Relaxed structures from a DFT study of Ta substituting for Ni at the Σ5 (310)[001] symmetric tilt grain boundary in CsCl-type NiAl

They can include metastable forms and reference structures, such as a clean host or a free molecule. Learned potentials proposed many of the starting structures, and made any amorphous part.

A periodic cell (Al84Ni83Ta), relaxed in r2SCAN with the first 24 atoms held:
168
Lattice="8.5913 0 0 0 9.056 0 0 0 26.1439" pbc="T T T"
Ni 0 1.01 0
Ni 2.864 1.01 0
Ni 5.728 1.01 0
Al 1.432 5.395 0
Al 4.296 5.395 0
Al 7.159 5.395 0
Ni 0 7.196 1.179
Ni 2.864 7.196 1.179
Ni 5.728 7.196 1.179
Al 1.432 2.71 1.275
Al 4.296 2.71 1.275
Al 7.159 2.71 1.275
Al 1.432 0.002 1.853
Al 4.296 0.002 1.853
Al 7.159 0.002 1.853
Al 1.432 0.002 24.291
Al 4.296 0.002 24.291
Al 7.159 0.002 24.291
Al 1.432 2.71 24.869
Al 4.296 2.71 24.869
Al 7.159 2.71 24.869
Ni 0 7.196 24.965
Ni 2.864 7.196 24.965
Ni 5.728 7.196 24.965
Ni 0 4.571 1.994
Ni 2.864 4.572 1.998
Ni 5.728 4.573 1.999
Al 1.432 6.336 2.908
Al 4.296 6.337 2.908
Al 7.16 6.336 2.908
Ni 0 1.766 2.954
Ni 2.864 1.767 2.955
Ni 5.728 1.767 2.956
Ni 0.001 8.164 3.731
Ni 2.863 8.167 3.732
Ni 5.731 8.166 3.732
Al 1.43 3.622 3.834
Al 4.296 3.622 3.833
Al 7.162 3.622 3.834
Al 1.43 0.885 4.712
Al 4.296 0.886 4.713
Al 7.163 0.885 4.713
Ni 0.002 5.429 4.715
Ni 2.862 5.431 4.72
Ni 5.731 5.431 4.72
Ni 0.001 2.693 5.646
Ni 2.861 2.697 5.639
Ni 5.734 2.696 5.638
Al 1.429 7.25 5.58
Al 7.165 7.25 5.58
Al 4.296 7.252 5.572
Al 1.429 4.514 6.524
Al 4.297 4.508 6.517
Al 7.165 4.513 6.524
Ni 0.001 9.048 6.499
Ni 2.859 9.044 6.49
Ni 5.735 9.044 6.49
Al 1.437 1.782 7.436
Al 4.297 1.791 7.418
Al 7.158 1.782 7.436
Ni 0.001 6.339 7.405
Ni 2.868 6.327 7.376
Ni 5.727 6.328 7.376
Ni 0.002 3.588 8.337
Ni 2.865 3.592 8.328
Ni 5.73 3.591 8.328
Al 1.436 8.149 8.293
Al 7.16 8.149 8.293
Al 4.298 8.152 8.268
Ni 2.907 0.9 9.246
Ni 5.688 0.899 9.246
Al 1.433 5.405 9.212
Al 4.298 5.373 9.207
Al 7.163 5.405 9.212
Ni 0.002 0.904 9.251
Ni 2.91 7.219 10.015
Ni 5.687 7.22 10.014
Al 1.443 2.696 10.141
Al 7.152 2.696 10.141
Ni 0.004 7.266 10.095
Al 4.299 2.708 10.168
Al 1.538 9.033 10.984
Al 7.059 9.032 10.985
Ni 0.002 4.451 11.063
Ni 2.845 4.467 11.085
Ni 5.752 4.467 11.085
Al 4.298 9.02 11.149
Al 4.299 6.338 11.791
Al 1.448 6.365 11.788
Al 7.149 6.365 11.788
Ni 0.003 1.76 11.865
Ni 2.862 1.809 11.889
Ni 5.734 1.807 11.89
Al 1.411 3.595 13.073
Al 4.299 3.623 13.073
Al 7.187 3.595 13.073
Ni 2.902 8.088 13.071
Ni 5.695 8.089 13.073
Ta 0.004 8.462 13.072
Ni 0.004 1.76 14.283
Ni 2.864 1.808 14.258
Ni 5.736 1.808 14.259
Al 4.3 6.339 14.355
Al 1.449 6.366 14.358
Al 7.151 6.365 14.358
Al 4.299 9.019 14.997
Ni 0.004 4.451 15.082
Ni 2.847 4.467 15.061
Ni 5.753 4.467 15.061
Al 1.539 9.032 15.163
Al 7.06 9.033 15.162
Al 1.445 2.697 16.005
Al 4.299 2.708 15.979
Al 7.154 2.697 16.006
Ni 2.911 7.218 16.133
Ni 5.688 7.219 16.132
Ni 0.005 7.266 16.051
Ni 0.004 0.905 16.897
Ni 2.909 0.9 16.901
Ni 5.689 0.899 16.901
Al 1.433 5.405 16.934
Al 4.299 5.374 16.94
Al 7.164 5.405 16.934
Ni 0.003 3.589 17.81
Ni 2.866 3.593 17.818
Ni 5.732 3.592 17.819
Al 1.437 8.149 17.852
Al 7.161 8.149 17.852
Al 4.298 8.151 17.877
Al 1.438 1.783 18.71
Al 4.298 1.792 18.727
Al 7.159 1.782 18.71
Ni 0.002 6.339 18.741
Ni 2.868 6.327 18.77
Ni 5.728 6.328 18.77
Al 1.429 4.514 19.622
Al 4.298 4.509 19.629
Al 7.166 4.514 19.622
Ni 0.002 9.048 19.647
Ni 2.86 9.044 19.656
Ni 5.735 9.044 19.656
Ni 0.002 2.694 20.498
Ni 2.861 2.698 20.506
Ni 5.734 2.697 20.505
Al 1.429 7.25 20.565
Al 7.165 7.249 20.565
Al 4.297 7.251 20.572
Al 1.43 0.886 21.433
Al 4.297 0.887 21.432
Al 7.163 0.886 21.432
Ni 0.002 5.429 21.43
Ni 2.862 5.431 21.424
Ni 5.732 5.431 21.424
Al 1.431 3.622 22.311
Al 4.297 3.623 22.311
Al 7.162 3.622 22.31
Ni 0.001 8.165 22.413
Ni 2.862 8.167 22.412
Ni 5.73 8.167 22.412
Ni 0 1.767 23.189
Ni 2.864 1.768 23.188
Ni 5.728 1.768 23.188
Al 1.432 6.336 23.237
Al 4.296 6.337 23.236
Al 7.16 6.336 23.236
Ni 2.864 4.573 24.146
Ni 5.728 4.573 24.146
Ni 0.001 4.572 24.15

A periodic cell (Al84Ni83Ta), relaxed in r2SCAN with the first 24 atoms held:
168
Lattice="8.5913 0 0 0 9.056 0 0 0 26.1439" pbc="T T T"
Ni 0 1.01 0
Ni 2.864 1.01 0
Ni 5.728 1.01 0
Al 1.432 5.395 0
Al 4.296 5.395 0
Al 7.159 5.395 0
Ni 0 7.196 1.179
Ni 2.864 7.196 1.179
Ni 5.728 7.196 1.179
Al 1.432 2.71 1.275
Al 4.296 2.71 1.275
Al 7.159 2.71 1.275
Al 1.432 0.002 1.853
Al 4.296 0.002 1.853
Al 7.159 0.002 1.853
Al 1.432 0.002 24.291
Al 4.296 0.002 24.291
Al 7.159 0.002 24.291
Al 1.432 2.71 24.869
Al 4.296 2.71 24.869
Al 7.159 2.71 24.869
Ni 0 7.196 24.965
Ni 2.864 7.196 24.965
Ni 5.728 7.196 24.965
Ni 0 4.559 2
Ni 2.864 4.557 2.004
Ni 5.729 4.558 2.004
Al 1.433 6.312 2.903
Al 4.296 6.312 2.903
Al 7.16 6.312 2.903
Ni 0 1.744 2.952
Ni 2.863 1.746 2.954
Ni 5.729 1.745 2.954
Ni 0.001 8.132 3.728
Ni 2.864 8.134 3.727
Ni 5.73 8.134 3.727
Al 1.432 3.583 3.836
Al 4.297 3.584 3.838
Al 7.162 3.583 3.836
Al 1.43 0.837 4.707
Al 4.297 0.839 4.705
Al 7.163 0.837 4.707
Ni 0.002 5.38 4.715
Ni 2.864 5.381 4.719
Ni 5.731 5.381 4.718
Ni 0.002 2.627 5.644
Ni 2.861 2.627 5.64
Ni 5.736 2.626 5.64
Al 1.432 7.191 5.566
Al 4.298 7.191 5.562
Al 7.164 7.191 5.566
Al 1.433 4.431 6.518
Al 4.299 4.426 6.518
Al 7.162 4.43 6.518
Ni 0.002 8.971 6.491
Ni 2.865 8.973 6.476
Ni 5.732 8.972 6.476
Al 1.432 1.689 7.434
Al 4.299 1.701 7.416
Al 7.165 1.689 7.435
Ni 0.002 6.245 7.365
Ni 2.867 6.244 7.354
Ni 5.731 6.244 7.354
Ni 0.002 3.49 8.33
Ni 2.863 3.479 8.337
Ni 5.736 3.477 8.339
Al 1.438 8.046 8.272
Al 7.161 8.047 8.273
Al 4.3 8.053 8.257
Ni 2.897 0.783 9.239
Ni 5.701 0.782 9.24
Al 1.437 5.289 9.19
Al 4.3 5.281 9.179
Al 7.162 5.289 9.191
Ni 0.004 0.762 9.277
Ni 0.005 7.099 10.036
Ni 2.904 7.117 10.002
Ni 5.698 7.119 10.003
Al 1.432 2.567 10.136
Al 7.169 2.564 10.142
Al 4.3 2.581 10.157
Al 1.526 8.832 10.998
Al 7.076 8.836 11.003
Ni 0.004 4.293 11.084
Ni 2.877 4.354 11.052
Ni 5.723 4.354 11.052
Al 4.3 8.939 11.129
Al 1.46 6.221 11.759
Al 7.141 6.221 11.759
Al 4.3 6.255 11.768
Ni 2.821 1.712 11.896
Ni 5.776 1.712 11.899
Ta 0.015 1.508 12.35
Ni 0.005 7.968 12.832
Ni 2.842 8.087 13.026
Ni 5.756 8.083 13.025
Al 4.3 3.617 13.079
Al 1.482 3.785 13.148
Al 7.119 3.78 13.145
Ni 2.791 1.998 14.279
Ni 5.806 1.999 14.281
Al 1.413 6.436 14.314
Al 7.186 6.435 14.314
Al 4.299 6.469 14.309
Ni 0 2.207 14.542
Al 1.379 0.114 14.832
Al 4.299 0.137 14.83
Al 7.218 0.114 14.83
Ni 2.892 4.629 15.105
Ni 5.706 4.63 15.104
Ni 0.003 4.621 15.215
Al 4.298 2.81 15.989
Ni 0.003 7.374 16.04
Ni 2.849 7.417 15.966
Ni 5.75 7.417 15.965
Al 1.536 2.868 16.123
Al 7.06 2.87 16.125
Ni 2.868 0.938 16.778
Ni 5.728 0.937 16.778
Ni 0.002 0.991 16.833
Al 4.298 5.573 16.922
Al 1.458 5.559 16.95
Al 7.138 5.559 16.951
Ni 0.003 3.712 17.825
Al 4.298 8.238 17.78
Al 7.16 8.25 17.798
Al 1.435 8.25 17.798
Ni 2.918 3.748 17.86
Ni 5.676 3.748 17.862
Al 1.45 1.864 18.676
Al 4.297 1.852 18.65
Al 7.145 1.864 18.677
Ni 0.002 6.436 18.758
Ni 2.873 6.449 18.764
Ni 5.721 6.448 18.765
Ni 0.002 0.071 19.597
Ni 2.871 0.057 19.596
Ni 5.722 0.057 19.595
Al 1.438 4.603 19.628
Al 7.157 4.603 19.627
Al 4.297 4.622 19.659
Ni 0.002 2.759 20.462
Ni 2.875 2.754 20.474
Ni 5.719 2.754 20.474
Al 1.433 7.327 20.558
Al 4.297 7.327 20.567
Al 7.161 7.327 20.558
Al 1.435 0.937 21.401
Al 4.296 0.932 21.404
Al 7.158 0.937 21.4
Ni 0.001 5.49 21.422
Ni 2.86 5.494 21.445
Ni 5.733 5.495 21.445
Al 1.432 3.654 22.298
Al 4.296 3.656 22.306
Al 7.161 3.654 22.298
Ni 0 8.21 22.406
Ni 2.863 8.204 22.413
Ni 5.729 8.205 22.413
Ni 0 1.788 23.176
Ni 2.863 1.788 23.174
Ni 5.729 1.788 23.173
Al 1.428 6.364 23.235
Al 4.296 6.364 23.239
Al 7.164 6.364 23.235
Ni 0 4.581 24.142
Ni 2.862 4.584 24.144
Ni 5.729 4.584 24.143

A periodic cell (Al84Ni83Ta), relaxed in r2SCAN with the first 24 atoms held:
168
Lattice="8.5913 0 0 0 9.056 0 0 0 26.1439" pbc="T T T"
Ni 0 1.01 0
Ni 2.864 1.01 0
Ni 5.728 1.01 0
Al 1.432 5.395 0
Al 4.296 5.395 0
Al 7.159 5.395 0
Ni 0 7.196 1.179
Ni 2.864 7.196 1.179
Ni 5.728 7.196 1.179
Al 1.432 2.71 1.275
Al 4.296 2.71 1.275
Al 7.159 2.71 1.275
Al 1.432 0.002 1.853
Al 4.296 0.002 1.853
Al 7.159 0.002 1.853
Al 1.432 0.002 24.291
Al 4.296 0.002 24.291
Al 7.159 0.002 24.291
Al 1.432 2.71 24.869
Al 4.296 2.71 24.869
Al 7.159 2.71 24.869
Ni 0 7.196 24.965
Ni 2.864 7.196 24.965
Ni 5.728 7.196 24.965
Ni 0 4.586 2.003
Ni 2.866 4.585 2.007
Ni 5.726 4.585 2.007
Al 1.435 6.363 2.922
Al 4.296 6.364 2.929
Al 7.158 6.363 2.923
Ni 0 1.789 2.956
Ni 2.866 1.796 2.967
Ni 5.725 1.796 2.967
Ni 0.001 8.201 3.745
Ni 2.864 8.207 3.744
Ni 5.728 8.207 3.744
Al 1.431 3.662 3.848
Al 7.162 3.663 3.848
Al 4.296 3.663 3.856
Al 1.426 0.947 4.727
Al 4.296 0.944 4.742
Al 7.166 0.947 4.727
Ni 0.001 5.483 4.733
Ni 2.859 5.486 4.75
Ni 5.735 5.486 4.749
Al 1.429 7.317 5.608
Al 4.297 7.325 5.607
Al 7.164 7.317 5.608
Ni 0.001 2.768 5.67
Ni 2.852 2.768 5.672
Ni 5.743 2.768 5.673
Ni 0.001 0.075 6.518
Ni 2.827 0.093 6.515
Ni 5.767 0.093 6.515
Al 1.421 4.599 6.567
Al 4.297 4.603 6.552
Al 7.173 4.599 6.567
Ni 0.001 6.433 7.446
Ni 2.849 6.428 7.436
Ni 5.745 6.427 7.436
Al 1.416 1.89 7.498
Al 4.297 1.89 7.464
Al 7.179 1.891 7.498
Al 4.298 8.311 8.23
Al 1.41 8.276 8.34
Al 7.186 8.277 8.341
Ni 0.002 3.742 8.441
Ni 2.858 3.705 8.355
Ni 5.736 3.705 8.354
Ni 2.87 1.025 9.333
Ni 5.725 1.026 9.333
Al 1.448 5.545 9.319
Al 4.298 5.516 9.262
Al 7.146 5.545 9.319
Ni 0.002 0.995 9.375
Ni 2.959 7.483 9.981
Ni 5.637 7.485 9.982
Al 1.452 2.846 10.213
Al 4.298 2.839 10.153
Al 7.143 2.846 10.213
Ni 0.003 7.421 10.19
Al 4.297 0.093 11.229
Al 1.452 0.16 11.238
Al 7.144 0.16 11.238
Ni 2.931 4.55 11.226
Ni 5.665 4.55 11.228
Ta 0.003 4.767 11.661
Al 4.298 6.504 11.776
Al 1.706 6.675 11.75
Al 6.89 6.675 11.75
Ni 2.929 1.931 11.901
Ni 5.667 1.931 11.902
Ni 0.003 1.987 11.938
Ni 0.004 7.997 13.015
Al 4.299 3.612 13.191
Ni 2.94 8.152 13.176
Ni 5.656 8.156 13.174
Al 1.595 3.432 13.3
Al 7.004 3.432 13.301
Al 1.423 6.162 14.217
Al 7.178 6.161 14.217
Ni 0.004 1.667 14.276
Ni 2.921 1.662 14.298
Ni 5.679 1.662 14.299
Al 4.3 6.25 14.326
Ni 0.005 4.354 15.002
Al 1.422 8.903 14.985
Al 7.177 8.902 14.984
Al 4.3 8.899 15.101
Ni 2.911 4.39 15.186
Ni 5.688 4.39 15.186
Al 1.443 2.588 16.007
Al 7.157 2.588 16.007
Ni 0.004 7.128 15.996
Ni 2.816 7.116 16.026
Ni 5.783 7.115 16.025
Al 4.299 2.581 16.05
Ni 0.003 0.773 16.842
Ni 2.847 0.759 16.867
Ni 5.751 0.759 16.867
Al 1.413 5.316 16.921
Al 7.186 5.315 16.921
Al 4.299 5.351 16.975
Ni 0.004 3.515 17.807
Ni 2.862 3.529 17.828
Ni 5.735 3.529 17.827
Al 1.419 8.047 17.811
Al 4.299 8.042 17.809
Al 7.178 8.047 17.811
Al 1.428 1.704 18.687
Al 4.298 1.699 18.69
Al 7.168 1.704 18.687
Ni 0.002 6.255 18.762
Ni 2.852 6.27 18.762
Ni 5.745 6.27 18.762
Al 1.429 4.45 19.624
Al 7.167 4.45 19.624
Al 4.298 4.46 19.629
Ni 0.002 8.972 19.62
Ni 2.86 8.97 19.605
Ni 5.736 8.97 19.604
Ni 0.002 2.631 20.497
Ni 2.862 2.639 20.475
Ni 5.733 2.639 20.475
Al 1.431 7.203 20.563
Al 4.297 7.205 20.556
Al 7.164 7.203 20.563
Al 1.437 0.838 21.411
Al 4.297 0.839 21.405
Al 7.157 0.838 21.411
Ni 0.002 5.391 21.43
Ni 2.864 5.396 21.428
Ni 5.73 5.397 21.428
Al 1.435 3.587 22.3
Al 4.297 3.586 22.296
Al 7.158 3.587 22.3
Ni 0.001 8.141 22.409
Ni 2.866 8.139 22.408
Ni 5.727 8.139 22.407
Ni 0 1.746 23.175
Ni 2.866 1.745 23.173
Ni 5.726 1.745 23.173
Al 1.433 6.319 23.237
Al 4.296 6.319 23.236
Al 7.16 6.319 23.237
Ni 0.001 4.559 24.136
Ni 2.866 4.56 24.141
Ni 5.727 4.56 24.14

A periodic cell (Al84Ni83Ta), relaxed in r2SCAN with the first 24 atoms held:
168
Lattice="8.5913 0 0 0 9.056 0 0 0 26.1439" pbc="T T T"
Ni 0 1.01 0
Ni 2.864 1.01 0
Ni 5.728 1.01 0
Al 1.432 5.395 0
Al 4.296 5.395 0
Al 7.159 5.395 0
Ni 0 7.196 1.179
Ni 2.864 7.196 1.179
Ni 5.728 7.196 1.179
Al 1.432 2.71 1.275
Al 4.296 2.71 1.275
Al 7.159 2.71 1.275
Al 1.432 0.002 1.853
Al 4.296 0.002 1.853
Al 7.159 0.002 1.853
Al 1.432 0.002 24.291
Al 4.296 0.002 24.291
Al 7.159 0.002 24.291
Al 1.432 2.71 24.869
Al 4.296 2.71 24.869
Al 7.159 2.71 24.869
Ni 0 7.196 24.965
Ni 2.864 7.196 24.965
Ni 5.728 7.196 24.965
Ni 0 4.576 2.004
Ni 2.861 4.58 2.01
Ni 5.731 4.581 2.01
Al 1.428 6.362 2.908
Al 4.296 6.364 2.901
Al 7.164 6.362 2.908
Ni 0 1.789 2.969
Ni 2.853 1.794 2.963
Ni 5.739 1.793 2.963
Ni 0.001 8.209 3.726
Ni 2.853 8.211 3.726
Ni 5.74 8.211 3.727
Al 4.297 3.653 3.841
Al 1.427 3.652 3.855
Al 7.166 3.652 3.856
Al 1.423 0.94 4.75
Al 7.169 0.94 4.75
Al 4.296 0.954 4.706
Ni 0.001 5.498 4.726
Ni 2.86 5.486 4.699
Ni 5.733 5.488 4.699
Al 4.296 7.324 5.542
Al 1.428 7.333 5.583
Al 7.166 7.333 5.583
Ni 0.001 2.754 5.7
Ni 2.871 2.753 5.685
Ni 5.723 2.752 5.685
Ni 2.917 0.07 6.489
Ni 5.676 0.069 6.487
Al 1.427 4.622 6.521
Al 4.297 4.583 6.492
Al 7.167 4.622 6.521
Ni 0.001 0.096 6.583
Ni 2.916 6.421 7.335
Ni 5.676 6.422 7.333
Ni 0.002 6.48 7.45
Al 4.298 1.847 7.539
Al 1.48 1.883 7.499
Al 7.114 1.883 7.499
Al 7.022 8.249 8.239
Al 1.573 8.25 8.241
Ni 0.002 3.755 8.326
Ni 2.871 3.791 8.307
Ni 5.724 3.794 8.307
Al 4.298 8.269 8.394
Al 1.447 5.625 9.249
Al 4.298 5.604 9.235
Al 7.148 5.625 9.248
Ni 0.002 1.056 9.268
Ni 2.797 0.874 9.556
Ni 5.803 0.87 9.562
Al 4.299 2.825 10.038
Al 1.463 2.879 10.096
Al 7.132 2.88 10.095
Ni 2.9 7.434 10.27
Ni 5.696 7.433 10.272
Ta 0.001 7.889 10.29
Ni 2.899 4.636 11.036
Ni 5.696 4.637 11.036
Ni 0.004 4.652 11.044
Al 4.298 0.146 11.571
Ni 0.001 2.083 11.759
Ni 2.945 2.187 11.843
Ni 5.652 2.188 11.844
Al 1.489 6.407 11.924
Al 4.297 6.407 11.918
Al 7.108 6.406 11.925
Al 1.57 0.287 12.044
Al 7.026 0.287 12.048
Al 1.424 3.631 13.105
Al 7.174 3.631 13.106
Al 4.299 3.691 13.164
Ni 0.004 7.864 13.301
Ni 2.948 7.877 13.39
Ni 5.649 7.876 13.39
Ni 0.004 1.598 14.14
Ni 2.858 1.599 14.168
Ni 5.742 1.598 14.168
Al 4.299 6.134 14.479
Al 1.456 6.157 14.46
Al 7.143 6.157 14.461
Ni 0.004 4.305 15.125
Al 1.438 8.886 15.078
Al 4.299 8.907 15.126
Al 7.161 8.886 15.077
Ni 2.857 4.278 15.158
Ni 5.741 4.278 15.158
Al 1.425 2.52 15.96
Al 4.299 2.519 15.972
Al 7.174 2.521 15.96
Ni 0.004 7.141 16.104
Ni 2.876 7.136 16.155
Ni 5.722 7.136 16.155
Ni 0.003 0.756 16.872
Ni 2.854 0.764 16.891
Ni 5.744 0.764 16.89
Al 1.431 5.28 16.988
Al 4.298 5.269 16.999
Al 7.166 5.28 16.988
Ni 2.857 3.447 17.8
Ni 5.739 3.447 17.801
Ni 0.003 3.454 17.801
Al 1.427 8.044 17.882
Al 7.171 8.044 17.882
Al 4.299 8.053 17.896
Al 1.427 1.674 18.713
Al 4.298 1.677 18.712
Al 7.169 1.674 18.713
Ni 0.003 6.242 18.803
Ni 2.862 6.247 18.797
Ni 5.734 6.247 18.797
Al 1.433 4.416 19.625
Al 4.297 4.416 19.623
Al 7.162 4.417 19.625
Ni 0.002 8.957 19.687
Ni 2.861 8.963 19.68
Ni 5.734 8.963 19.68
Ni 0.002 2.615 20.5
Ni 2.864 2.615 20.494
Ni 5.731 2.615 20.494
Al 1.434 7.181 20.59
Al 4.297 7.183 20.588
Al 7.161 7.181 20.59
Al 1.433 0.833 21.446
Al 4.297 0.833 21.442
Al 7.16 0.833 21.446
Ni 0.001 5.367 21.434
Ni 2.865 5.369 21.428
Ni 5.729 5.369 21.428
Al 1.434 3.576 22.307
Al 4.296 3.576 22.304
Al 7.159 3.576 22.306
Ni 0.001 8.128 22.422
Ni 2.865 8.129 22.423
Ni 5.728 8.129 22.423
Ni 0 1.744 23.192
Ni 2.865 1.743 23.191
Ni 5.726 1.744 23.191
Al 1.433 6.306 23.244
Al 4.296 6.306 23.242
Al 7.159 6.306 23.244
Ni 0 4.555 24.141
Ni 2.865 4.554 24.142
Ni 5.726 4.554 24.142

A slab (Al84Ni83Ta, net moment 1.6 μB), relaxed in r2SCAN with the first 24 atoms held:
168
Lattice="8.5913 0 0 0 9.056 0 0 0 38.56" pbc="T T F"
Al 1.433 8.987 15.665
Al 4.297 8.987 15.665
Al 7.16 8.987 15.665
Al 1.433 2.622 16.239
Al 4.297 2.622 16.239
Al 7.16 2.622 16.239
Ni 0.001 7.125 16.329
Ni 2.865 7.125 16.329
Ni 5.728 7.125 16.329
Ni 0.001 0.925 17.533
Ni 2.865 0.925 17.533
Ni 5.728 0.925 17.533
Al 1.433 5.325 17.505
Al 4.297 5.325 17.505
Al 7.16 5.325 17.505
Ni 0.001 7.131 18.692
Ni 2.865 7.131 18.692
Ni 5.728 7.131 18.692
Al 1.433 2.632 18.786
Al 4.297 2.632 18.786
Al 7.16 2.632 18.786
Al 1.433 8.985 19.389
Al 4.297 8.985 19.389
Al 7.16 8.985 19.389
Al 1.519 9.029 6.417
Al 7.076 9.028 6.416
Al 4.297 8.882 6.496
Ni 2.789 4.629 6.602
Ni 5.804 4.63 6.602
Ni 0.003 4.51 6.694
Ta 0.003 6.941 6.912
Al 4.298 2.81 7.234
Al 1.492 2.718 7.277
Al 7.102 2.719 7.277
Ni 2.841 7.185 7.334
Ni 5.754 7.185 7.334
Ni 0.002 0.896 8.131
Ni 2.914 0.923 8.149
Ni 5.681 0.923 8.148
Al 4.297 5.41 8.274
Al 1.503 5.321 8.404
Al 7.092 5.321 8.403
Al 1.43 8.087 9.104
Al 4.298 8.076 9.147
Al 7.166 8.086 9.104
Ni 0.002 3.474 9.198
Ni 2.902 3.509 9.239
Ni 5.692 3.51 9.239
Al 1.444 1.697 10.027
Al 7.151 1.697 10.027
Al 4.298 1.688 10.056
Ni 0.002 6.303 10.076
Ni 2.892 6.285 10.172
Ni 5.701 6.284 10.172
Al 1.433 4.439 10.997
Al 4.297 4.444 11.008
Al 7.162 4.439 10.996
Ni 2.853 8.941 10.975
Ni 5.742 8.94 10.974
Ni 0.001 8.962 10.958
Ni 0.002 2.605 11.835
Ni 2.863 2.6 11.861
Ni 5.732 2.601 11.861
Al 1.425 7.18 11.92
Al 7.169 7.18 11.92
Al 4.297 7.189 11.95
Al 1.429 0.802 12.768
Al 4.297 0.799 12.771
Al 7.165 0.802 12.768
Ni 0.001 5.368 12.78
Ni 2.862 5.362 12.807
Ni 5.732 5.362 12.807
Al 1.428 3.543 13.667
Al 4.297 3.542 13.671
Al 7.166 3.543 13.667
Ni 0.002 8.096 13.773
Ni 2.859 8.097 13.773
Ni 5.736 8.097 13.773
Ni 0.001 1.69 14.529
Ni 2.862 1.691 14.529
Ni 5.731 1.691 14.528
Al 1.429 6.26 14.604
Al 4.297 6.263 14.609
Al 7.165 6.261 14.604
Ni 0.001 4.486 15.517
Ni 2.863 4.489 15.504
Ni 5.731 4.489 15.504
Ni 0.002 4.506 19.499
Ni 2.865 4.506 19.5
Ni 5.729 4.506 19.499
Al 1.433 6.271 20.427
Al 4.297 6.27 20.427
Al 7.161 6.271 20.427
Ni 0.001 1.699 20.487
Ni 2.865 1.699 20.488
Ni 5.729 1.699 20.488
Al 1.433 3.563 21.346
Al 4.297 3.563 21.346
Al 7.161 3.563 21.346
Ni 0.002 8.091 21.275
Ni 2.865 8.091 21.275
Ni 5.729 8.091 21.275
Ni 0.002 5.371 22.236
Ni 2.866 5.371 22.234
Ni 5.73 5.371 22.234
Al 1.433 0.815 22.254
Al 4.297 0.814 22.254
Al 7.161 0.814 22.254
Ni 0.003 2.645 23.149
Ni 2.866 2.644 23.149
Ni 5.73 2.644 23.149
Al 1.434 7.181 23.13
Al 4.298 7.181 23.13
Al 7.162 7.181 23.13
Al 1.435 4.463 24.048
Al 4.298 4.463 24.048
Al 7.162 4.463 24.048
Ni 0.003 8.975 24.059
Ni 2.866 8.975 24.059
Ni 5.73 8.975 24.059
Al 1.435 1.743 24.945
Al 4.299 1.743 24.945
Al 7.162 1.743 24.945
Ni 0.003 6.265 24.961
Ni 2.867 6.265 24.961
Ni 5.73 6.265 24.961
Ni 0.003 3.556 25.851
Ni 2.867 3.556 25.851
Ni 5.73 3.556 25.851
Al 1.435 8.072 25.861
Al 4.299 8.072 25.861
Al 7.163 8.072 25.861
Ni 0.003 0.859 26.746
Ni 2.867 0.859 26.746
Ni 5.731 0.859 26.746
Al 1.435 5.348 26.795
Al 4.299 5.348 26.795
Al 7.163 5.348 26.795
Al 1.436 2.677 27.666
Al 4.3 2.677 27.666
Al 7.163 2.677 27.666
Ni 0.004 7.143 27.66
Ni 2.868 7.143 27.661
Ni 5.731 7.143 27.661
Al 1.436 8.982 28.519
Al 4.3 8.982 28.519
Al 7.163 8.982 28.519
Ni 0.004 4.467 28.675
Ni 2.868 4.467 28.675
Ni 5.732 4.467 28.675
Ni 0.004 1.724 29.398
Ni 2.868 1.724 29.398
Ni 5.731 1.724 29.398
Al 1.436 6.289 29.568
Al 4.3 6.289 29.568
Al 7.163 6.289 29.568
Ni 0.004 8.129 30.229
Ni 2.867 8.129 30.229
Ni 5.731 8.129 30.229
Al 1.436 3.507 30.441
Al 4.3 3.507 30.441
Al 7.163 3.507 30.441
Al 1.436 0.707 31.291
Al 4.3 0.707 31.291
Al 7.164 0.707 31.291
Ni 0.004 2.457 32.028
Ni 2.868 2.457 32.028
Ni 5.732 2.457 32.028
